Relaxed structures from a DFT study of Hf in place of Al at the 180° domain wall on (21-30) in wurtzite AlN

They can include metastable forms and reference structures, such as a clean host or a free molecule. Learned potentials proposed many of the starting structures, and made any amorphous part.

The defect with the wall at one place (Al107HfN108, charge +1), relaxed in r2SCAN+rVV10:
216
Lattice="9.8285 0 0 0 8.3758 0 -0.0001 2.9919 28.0527" pbc="T T T"
N 2.598 0.243 0.379
N 7.512 0.243 0.379
Al 4.522 0.255 0.384
Al 9.436 0.255 0.384
N 0.14 2.024 0.724
Al 2.064 2.011 0.725
N 5.054 2.025 0.725
Al 6.978 2.011 0.725
N 2.595 5.636 1.418
Al 4.523 5.639 1.424
N 7.509 5.635 1.418
Al 9.437 5.639 1.422
N 0.153 7.423 1.743
Al 2.047 7.417 1.732
N 5.068 7.423 1.745
Al 6.962 7.417 1.732
N 2.609 2.64 2.434
Al 4.505 2.639 2.426
N 7.523 2.64 2.434
Al 9.419 2.639 2.424
N 0.152 4.427 2.776
Al 2.05 4.432 2.766
N 5.066 4.428 2.779
Al 6.963 4.432 2.767
N 2.606 8.023 3.466
Al 4.506 8.025 3.465
N 7.52 8.022 3.467
Al 9.42 8.024 3.463
N 0.149 1.44 3.809
Al 2.051 1.438 3.805
N 5.063 1.441 3.813
Al 6.964 1.438 3.806
N 2.606 5.03 4.5
Al 4.507 5.029 4.497
N 7.519 5.029 4.502
Al 9.421 5.029 4.492
N 0.148 6.822 4.843
Al 2.052 6.823 4.835
N 5.062 6.823 4.847
Al 6.965 6.823 4.837
N 2.605 2.038 5.537
Al 4.507 2.038 5.529
N 7.519 2.038 5.538
Al 9.422 2.038 5.524
N 0.149 3.831 5.871
Al 2.051 3.832 5.867
N 5.062 3.832 5.882
Al 6.963 3.832 5.869
N 2.604 7.422 6.572
Al 4.507 7.423 6.563
N 7.519 7.422 6.574
Al 9.421 7.422 6.558
N 0.148 0.838 6.911
Al 2.05 0.84 6.904
N 5.061 0.841 6.92
Al 6.963 0.84 6.905
N 2.606 4.432 7.601
Al 4.507 4.432 7.594
N 7.517 4.431 7.606
Al 9.418 4.432 7.576
N 0.147 6.22 7.946
Al 2.05 6.223 7.937
Al 6.961 6.225 7.94
N 5.06 6.225 7.955
N 2.601 1.44 8.644
Al 4.504 1.44 8.633
N 7.518 1.439 8.645
Al 9.42 1.436 8.619
N 0.146 3.236 8.958
Al 2.05 3.236 8.962
N 5.06 3.234 8.989
Al 6.958 3.232 8.968
N 2.602 6.821 9.678
Al 4.505 6.824 9.667
N 7.517 6.821 9.682
Al 9.417 6.817 9.653
N 0.146 8.601 10.004
Al 2.05 8.612 10.005
N 5.058 8.619 10.027
Al 6.957 8.615 10.007
Al 9.411 3.848 10.643
N 2.607 3.845 10.7
Al 4.505 3.844 10.695
N 7.511 3.831 10.717
N 0.14 5.628 11.069
Al 2.049 5.634 11.052
N 5.06 5.631 11.065
Al 6.958 5.632 11.054
N 2.608 9.206 11.748
Al 4.506 9.205 11.746
Al 9.409 9.186 11.699
N 7.509 9.222 11.753
N 0.183 2.599 11.963
Al 2.096 2.623 12.035
N 5.023 2.642 12.106
Al 6.919 2.631 12.064
N 2.604 6.241 12.784
Al 4.503 6.237 12.778
N 7.512 6.226 12.799
Al 9.411 6.285 12.769
Al 2.047 8.032 13.135
N 5.059 8.024 13.144
Al 6.954 8.025 13.136
N 0.138 8.061 13.14
N 2.51 3.241 13.834
Al 4.467 3.236 13.836
N 7.467 3.234 13.833
Hf 9.522 3.235 13.839
N 5.027 5.029 14.18
Al 2.097 5.095 14.2
Al 6.92 5.06 14.192
N 0.187 5.179 14.211
N 2.608 8.599 14.875
Al 4.499 8.606 14.881
N 7.515 8.618 14.872
Al 9.408 8.574 14.91
N 4.999 2.036 15.203
Al 6.923 2.007 15.213
N 0.176 1.942 15.315
Al 2.127 1.998 15.256
N 2.605 5.648 15.916
N 7.505 5.636 15.894
Al 4.524 5.659 15.915
Al 9.425 5.686 15.951
N 5.055 7.427 16.246
N 0.138 7.426 16.279
Al 2.065 7.414 16.266
Al 6.971 7.412 16.253
N 2.19 2.642 17.032
N 7.064 2.626 16.995
Al 5.137 2.651 17.033
Al 0.274 2.639 17.092
N 9.533 4.409 17.349
Al 2.711 4.417 17.38
N 4.632 4.426 17.355
Al 7.599 4.394 17.363
N 7.085 8.026 18.044
Al 0.243 8.038 18.088
N 2.171 8.034 18.055
Al 5.156 8.031 18.07
Al 2.727 9.807 18.402
N 4.615 9.815 18.383
Al 7.624 9.809 18.379
N 9.521 9.816 18.404
Al 0.255 5.034 19.079
N 2.152 5.036 19.068
Al 5.176 5.034 19.076
N 7.073 5.03 19.061
Al 2.715 6.827 19.422
N 4.612 6.822 19.412
Al 7.627 6.824 19.416
N 9.525 6.82 19.416
Al 0.256 10.418 20.136
N 2.157 10.417 20.109
Al 5.173 10.419 20.121
N 7.072 10.416 20.098
N 4.614 3.836 20.444
N 9.529 3.836 20.447
Al 2.713 3.835 20.46
Al 7.627 3.832 20.456
N 2.157 7.423 21.138
Al 5.17 7.423 21.149
N 7.071 7.421 21.134
Al 0.255 7.422 21.154
Al 2.712 9.217 21.495
N 4.614 9.217 21.481
Al 7.624 9.216 21.489
N 9.527 9.214 21.488
Al 0.254 4.433 22.183
N 2.156 4.434 22.172
Al 5.168 4.432 22.18
N 7.07 4.432 22.169
Al 2.711 6.226 22.525
N 4.613 6.225 22.515
Al 7.625 6.225 22.523
N 9.527 6.225 22.518
Al 0.253 9.815 23.221
N 2.156 9.817 23.21
Al 5.168 9.816 23.217
N 7.07 9.816 23.206
N 4.613 3.235 23.549
Al 2.712 3.235 23.555
Al 7.626 3.234 23.554
N 9.527 3.235 23.55
Al 0.254 6.825 24.248
N 2.156 6.823 24.242
Al 5.168 6.825 24.246
N 7.07 6.822 24.24
Al 2.713 8.615 24.589
N 4.613 8.617 24.587
Al 7.626 8.615 24.587
N 9.527 8.616 24.589
Al 0.255 3.832 25.285
N 2.153 3.836 25.274
Al 5.169 3.832 25.284
N 7.067 3.836 25.273
Al 2.714 5.625 25.627
N 4.61 5.624 25.618
Al 7.628 5.625 25.626
N 9.524 5.623 25.619
Al 0.257 9.223 26.321
N 2.151 9.216 26.309
Al 5.171 9.223 26.32
N 7.065 9.216 26.308
Al 2.696 11.001 26.628
N 4.624 11.004 26.634
Al 7.61 11.001 26.628
N 9.538 11.004 26.634
N 2.165 6.239 27.329
N 7.079 6.239 27.328
Al 0.24 6.252 27.327
Al 5.155 6.252 27.327
Al 2.698 8.008 27.668
N 4.622 8.02 27.674
Al 7.611 8.008 27.667
N 9.535 8.02 27.674

The defect with the wall at one place (Al107HfN108, charge +1), relaxed in r2SCAN+rVV10:
216
Lattice="9.8285 0 0 0 8.3758 0 -0.0001 2.9919 28.0527" pbc="T T T"
N 2.598 0.243 0.379
N 7.512 0.243 0.379
Al 4.521 0.255 0.384
Al 9.436 0.255 0.384
N 0.14 2.025 0.723
Al 2.064 2.011 0.725
N 5.054 2.025 0.724
Al 6.978 2.011 0.725
N 2.595 5.636 1.418
Al 4.523 5.639 1.424
N 7.509 5.636 1.418
Al 9.437 5.639 1.422
N 0.153 7.423 1.743
Al 2.047 7.417 1.732
N 5.068 7.424 1.745
Al 6.961 7.417 1.732
N 2.609 2.64 2.434
Al 4.505 2.639 2.425
N 7.523 2.64 2.434
Al 9.419 2.639 2.424
N 0.152 4.428 2.776
Al 2.05 4.432 2.766
N 5.066 4.428 2.779
Al 6.963 4.432 2.767
N 2.606 8.023 3.466
Al 4.506 8.025 3.465
N 7.52 8.023 3.467
Al 9.421 8.025 3.463
N 0.149 1.441 3.809
Al 2.051 1.439 3.805
N 5.063 1.442 3.813
Al 6.965 1.439 3.806
N 2.607 5.03 4.5
Al 4.507 5.03 4.497
N 7.52 5.03 4.502
Al 9.421 5.03 4.492
N 0.149 6.823 4.843
Al 2.052 6.824 4.835
N 5.063 6.824 4.847
Al 6.966 6.824 4.837
N 2.606 2.039 5.537
Al 4.508 2.039 5.529
N 7.52 2.039 5.538
Al 9.422 2.038 5.524
N 0.149 3.832 5.871
Al 2.052 3.833 5.867
N 5.063 3.832 5.882
Al 6.963 3.833 5.869
N 2.605 7.423 6.572
Al 4.507 7.423 6.563
N 7.519 7.423 6.574
Al 9.422 7.422 6.558
N 0.148 0.839 6.911
Al 2.051 0.841 6.903
N 5.061 0.842 6.919
Al 6.963 0.841 6.905
N 2.607 4.433 7.601
Al 4.508 4.433 7.594
N 7.517 4.432 7.606
Al 9.419 4.433 7.576
N 0.148 6.221 7.946
Al 2.051 6.224 7.937
Al 6.962 6.226 7.94
N 5.061 6.226 7.955
N 2.602 1.441 8.643
Al 4.505 1.441 8.632
N 7.519 1.44 8.645
Al 9.421 1.438 8.618
N 0.147 3.238 8.958
Al 2.051 3.238 8.962
N 5.061 3.235 8.989
Al 6.959 3.234 8.969
N 2.603 6.822 9.677
Al 4.506 6.825 9.668
N 7.518 6.823 9.682
Al 9.418 6.818 9.653
N 0.147 8.603 10.003
Al 2.051 8.612 10.004
N 5.059 8.619 10.026
Al 6.958 8.617 10.007
Al 9.411 3.85 10.642
N 2.609 3.846 10.7
Al 4.506 3.846 10.696
N 7.512 3.833 10.718
N 0.14 5.63 11.07
Al 2.05 5.636 11.051
N 5.061 5.633 11.066
Al 6.959 5.634 11.055
N 2.609 9.206 11.745
Al 4.507 9.205 11.744
Al 9.41 9.187 11.697
N 7.51 9.223 11.752
N 0.185 2.601 11.96
Al 2.099 2.623 12.035
N 5.025 2.641 12.106
Al 6.922 2.632 12.068
N 2.605 6.244 12.786
Al 4.505 6.237 12.782
N 7.512 6.231 12.801
Al 9.413 6.286 12.772
Al 2.05 8.036 13.134
N 5.06 8.026 13.143
Al 6.956 8.032 13.138
N 0.14 8.066 13.14
N 2.506 3.234 13.835
Al 4.471 3.235 13.834
N 7.472 3.234 13.834
Hf 9.527 3.235 13.835
N 5.024 5.029 14.182
Al 2.098 5.092 14.194
Al 6.921 5.059 14.185
N 0.183 5.178 14.212
N 2.609 8.603 14.874
Al 4.505 8.602 14.879
N 7.516 8.623 14.875
Al 9.412 8.568 14.91
N 5.029 2.038 15.218
N 0.19 1.946 15.34
Al 2.097 1.999 15.281
Al 6.923 2.019 15.255
N 2.615 5.632 15.929
Al 4.504 5.636 15.942
N 7.516 5.624 15.907
Al 9.407 5.665 15.978
N 5.051 7.418 16.241
Al 6.97 7.414 16.246
N 0.136 7.417 16.275
Al 2.067 7.415 16.258
N 7.508 2.64 16.936
Al 9.432 2.647 17.012
N 2.607 2.652 16.956
Al 4.524 2.665 16.957
N 0.139 4.424 17.282
Al 2.068 4.421 17.295
N 5.058 4.432 17.283
Al 6.975 4.417 17.29
N 2.168 8.028 18.049
N 7.077 8.014 18.041
Al 0.245 8.039 18.082
Al 5.153 8.03 18.062
Al 2.709 9.79 18.419
N 4.632 9.804 18.393
Al 7.597 9.78 18.417
N 9.523 9.797 18.426
Al 0.241 5.041 19.112
N 2.166 5.038 19.083
Al 5.156 5.04 19.105
N 7.086 5.033 19.08
Al 2.716 6.82 19.417
N 4.609 6.824 19.41
Al 7.629 6.816 19.415
N 9.524 6.823 19.416
Al 0.257 10.416 20.128
N 2.154 10.418 20.108
Al 5.17 10.417 20.114
N 7.064 10.417 20.108
N 4.61 3.831 20.445
N 9.524 3.829 20.45
Al 2.713 3.836 20.453
Al 7.626 3.833 20.452
N 2.156 7.424 21.135
Al 5.17 7.426 21.149
N 7.071 7.423 21.133
Al 0.255 7.426 21.155
Al 2.712 9.216 21.496
N 4.612 9.218 21.482
Al 7.625 9.215 21.495
N 9.527 9.216 21.491
Al 0.254 4.431 22.186
N 2.155 4.431 22.17
Al 5.168 4.431 22.183
N 7.069 4.43 22.169
Al 2.71 6.225 22.522
N 4.613 6.225 22.513
Al 7.623 6.224 22.521
N 9.526 6.224 22.516
Al 0.252 9.816 23.222
N 2.155 9.817 23.21
Al 5.166 9.816 23.217
N 7.069 9.816 23.209
Al 2.711 3.235 23.555
N 4.612 3.235 23.55
Al 7.625 3.235 23.554
N 9.526 3.234 23.552
Al 0.253 6.824 24.247
N 2.155 6.822 24.24
Al 5.168 6.824 24.245
N 7.069 6.822 24.24
Al 2.712 8.614 24.588
N 4.613 8.616 24.587
Al 7.626 8.614 24.588
N 9.527 8.616 24.589
Al 0.255 3.832 25.285
N 2.152 3.836 25.274
Al 5.169 3.832 25.284
N 7.066 3.836 25.273
Al 2.713 5.625 25.626
N 4.61 5.624 25.618
Al 7.627 5.625 25.626
N 9.524 5.623 25.619
Al 0.257 9.222 26.321
N 2.151 9.216 26.309
Al 5.171 9.222 26.32
N 7.065 9.216 26.309
Al 2.696 11.001 26.628
N 4.624 11.004 26.634
Al 7.609 11.001 26.628
N 9.538 11.004 26.635
N 2.164 6.239 27.328
N 7.078 6.239 27.328
Al 0.24 6.252 27.326
Al 5.154 6.252 27.326
Al 2.697 8.008 27.668
N 4.621 8.02 27.674
Al 7.611 8.008 27.668
N 9.535 8.02 27.674
